Relaxed structures: Cu6SnMoS8

Shear strain was applied to Cu6SnMoS8 between [110] and [001]. The strain is the decrease of the right angle between them, in hundredths of a radian. Only the atoms relaxed in the strained cells.

Cu6SnMoS8 (F-43m), +1.8% shear strain between [110] and [001], relaxed in HSE06 (VASP):
{"group": "Cm", "cell": {"a": 13.211, "b": 7.692, "c": 7.693, "beta": 124.58}, "sites": [["Cu", "2a", 0.2488, 0.5, 0.7515], ["Cu", "2a", 0.2512, 0, 0.2516], ["Cu", "4b", 0.0004, 0.2516, 0.7503], ["Cu", "4b", 0.4995, 0.2492, 0.2518], ["Mo", "2a", 0.5, 0.5, 0.0003], ["S", "2a", 0.3782, 0, 0.1324], ["S", "2a", 0.3788, 0, 0.6193], ["S", "2a", 0.3801, 0.5, 0.119], ["S", "2a", 0.383, 0.5, 0.6481], ["S", "4b", 0.1184, 0.2369, 0.1172], ["S", "4b", 0.1216, 0.2569, 0.6198], ["Sn", "2a", 0.25, 0, 0.7495]]}

Cu6SnMoS8 (F-43m), +1.8% shear strain between [110] and [001], relaxed in PBEsol (VASP):
{"group": "Cm", "cell": {"a": 13.004, "b": 7.572, "c": 7.573, "beta": 124.58}, "sites": [["Cu", "2a", 0.2494, 0.5, 0.7518], ["Cu", "2a", 0.2506, 0, 0.2513], ["Cu", "4b", 0.0005, 0.2511, 0.751], ["Cu", "4b", 0.4995, 0.2499, 0.2512], ["Mo", "2a", 0.5, 0.5, 0.0001], ["S", "2a", 0.3771, 0.5, 0.1215], ["S", "2a", 0.3803, 0.5, 0.6395], ["S", "2a", 0.3812, 0, 0.1418], ["S", "2a", 0.3817, 0, 0.6165], ["S", "4b", 0.1186, 0.2629, 0.6166], ["S", "4b", 0.1213, 0.2426, 0.1201], ["Sn", "2a", 0.25, 0, 0.7499]]}

Cu6SnMoS8 (F-43m), +1.8% shear strain between [110] and [001], relaxed in r2SCAN (VASP):
{"group": "Cm", "cell": {"a": 13.106, "b": 7.632, "c": 7.632, "beta": 124.58}, "sites": [["Cu", "2a", 0.2492, 0.5, 0.7484], ["Cu", "2a", 0.2507, 0, 0.2487], ["Cu", "4b", 0.0004, 0.2504, 0.7486], ["Cu", "4b", 0.4996, 0.2489, 0.2494], ["Mo", "2a", 0, 0, 0.9999], ["S", "2a", 0.1191, 0, 0.3586], ["S", "2a", 0.1195, 0.5, 0.3822], ["S", "2a", 0.12, 0.5, 0.8618], ["S", "2a", 0.1221, 0, 0.8792], ["S", "4b", 0.3794, 0.2588, 0.8806], ["S", "4b", 0.3802, 0.2395, 0.3821], ["Sn", "2a", 0.25, 0.5, 0.2501]]}

Cu6SnMoS8 (F-43m), +3.6% shear strain between [110] and [001], relaxed in HSE06 (VASP):
{"group": "Cm", "cell": {"a": 13.098, "b": 7.692, "c": 7.694, "beta": 123.88}, "sites": [["Cu", "2a", 0.2486, 0.5, 0.7536], ["Cu", "2a", 0.2513, 0, 0.2522], ["Cu", "4b", 0.001, 0.2521, 0.7519], ["Cu", "4b", 0.4989, 0.2496, 0.2524], ["Mo", "2a", 0.5, 0.5, 0.0006], ["S", "2a", 0.3777, 0, 0.1294], ["S", "2a", 0.3784, 0.5, 0.1192], ["S", "2a", 0.3794, 0, 0.6173], ["S", "2a", 0.3846, 0.5, 0.6515], ["S", "4b", 0.1184, 0.2368, 0.1161], ["S", "4b", 0.1216, 0.2569, 0.6181], ["Sn", "2a", 0.25, 0, 0.749]]}

Cu6SnMoS8 (F-43m), +3.6% shear strain between [110] and [001], relaxed in PBEsol (VASP):
{"group": "Cm", "cell": {"a": 12.893, "b": 7.572, "c": 7.573, "beta": 123.88}, "sites": [["Cu", "2a", 0.2493, 0.5, 0.7538], ["Cu", "2a", 0.2506, 0, 0.2522], ["Cu", "4b", 0.001, 0.2516, 0.7525], ["Cu", "4b", 0.499, 0.2504, 0.2517], ["Mo", "2a", 0.5, 0.5, 0.0003], ["S", "2a", 0.3755, 0.5, 0.1217], ["S", "2a", 0.3811, 0, 0.1393], ["S", "2a", 0.3819, 0.5, 0.6427], ["S", "2a", 0.3819, 0, 0.6146], ["S", "4b", 0.1186, 0.263, 0.6146], ["S", "4b", 0.1213, 0.2426, 0.1189], ["Sn", "2a", 0.2499, 0, 0.7498]]}

Cu6SnMoS8 (F-43m), +3.6% shear strain between [110] and [001], relaxed in r2SCAN (VASP):
{"group": "Cm", "cell": {"a": 12.994, "b": 7.632, "c": 7.633, "beta": 123.88}, "sites": [["Cu", "2a", 0.2492, 0.5, 0.7481], ["Cu", "2a", 0.2509, 0, 0.2459], ["Cu", "4b", 0.0007, 0.2501, 0.7478], ["Cu", "4b", 0.4993, 0.2486, 0.248], ["Mo", "2a", 0.0001, 0, 0.9996], ["S", "2a", 0.1178, 0, 0.3552], ["S", "2a", 0.1192, 0.5, 0.3845], ["S", "2a", 0.1202, 0.5, 0.8647], ["S", "2a", 0.1235, 0, 0.8784], ["S", "4b", 0.3794, 0.2589, 0.8819], ["S", "4b", 0.3802, 0.2395, 0.3838], ["Sn", "2a", 0.2501, 0.5, 0.2505]]}

Cu6SnMoS8 (F-43m), +5.4% shear strain between [110] and [001], relaxed in HSE06 (VASP):
{"group": "Cm", "cell": {"a": 12.985, "b": 7.692, "c": 7.695, "beta": 123.19}, "sites": [["Cu", "2a", 0.2485, 0.5, 0.7562], ["Cu", "2a", 0.2513, 0, 0.2527], ["Cu", "4b", 0.0013, 0.2525, 0.7533], ["Cu", "4b", 0.4985, 0.25, 0.253], ["Mo", "2a", 0.4999, 0.5, 0.0008], ["S", "2a", 0.3769, 0.5, 0.1198], ["S", "2a", 0.3775, 0, 0.1266], ["S", "2a", 0.3798, 0, 0.6151], ["S", "2a", 0.386, 0.5, 0.6547], ["S", "4b", 0.1185, 0.2368, 0.1148], ["S", "4b", 0.1217, 0.2569, 0.6165], ["Sn", "2a", 0.25, 0, 0.7487]]}

Cu6SnMoS8 (F-43m), +5.4% shear strain between [110] and [001], relaxed in PBEsol (VASP):
{"group": "Cm", "cell": {"a": 12.782, "b": 7.572, "c": 7.575, "beta": 123.19}, "sites": [["Cu", "2a", 0.2491, 0.5, 0.756], ["Cu", "2a", 0.2507, 0, 0.253], ["Cu", "4b", 0.0014, 0.2521, 0.7539], ["Cu", "4b", 0.4985, 0.2508, 0.2523], ["Mo", "2a", 0.4999, 0.5, 0.0004], ["S", "2a", 0.3739, 0.5, 0.122], ["S", "2a", 0.381, 0, 0.1369], ["S", "2a", 0.3822, 0, 0.6127], ["S", "2a", 0.3834, 0.5, 0.6459], ["S", "4b", 0.1187, 0.263, 0.6127], ["S", "4b", 0.1214, 0.2425, 0.1177], ["Sn", "2a", 0.2498, 0, 0.7498]]}

Cu6SnMoS8 (F-43m), +5.4% shear strain between [110] and [001], relaxed in r2SCAN (VASP):
{"group": "Cm", "cell": {"a": 12.882, "b": 7.632, "c": 7.634, "beta": 123.19}, "sites": [["Cu", "2a", 0.249, 0.5, 0.7472], ["Cu", "2a", 0.251, 0, 0.2441], ["Cu", "4b", 0.0014, 0.2497, 0.7473], ["Cu", "4b", 0.4987, 0.2482, 0.2465], ["Mo", "2a", 0.0001, 0, 0.9995], ["S", "2a", 0.1161, 0, 0.352], ["S", "2a", 0.1188, 0.5, 0.3862], ["S", "2a", 0.1205, 0.5, 0.8673], ["S", "2a", 0.1252, 0, 0.8783], ["S", "4b", 0.3794, 0.2589, 0.8829], ["S", "4b", 0.3801, 0.2395, 0.3857], ["Sn", "2a", 0.2502, 0.5, 0.2507]]}
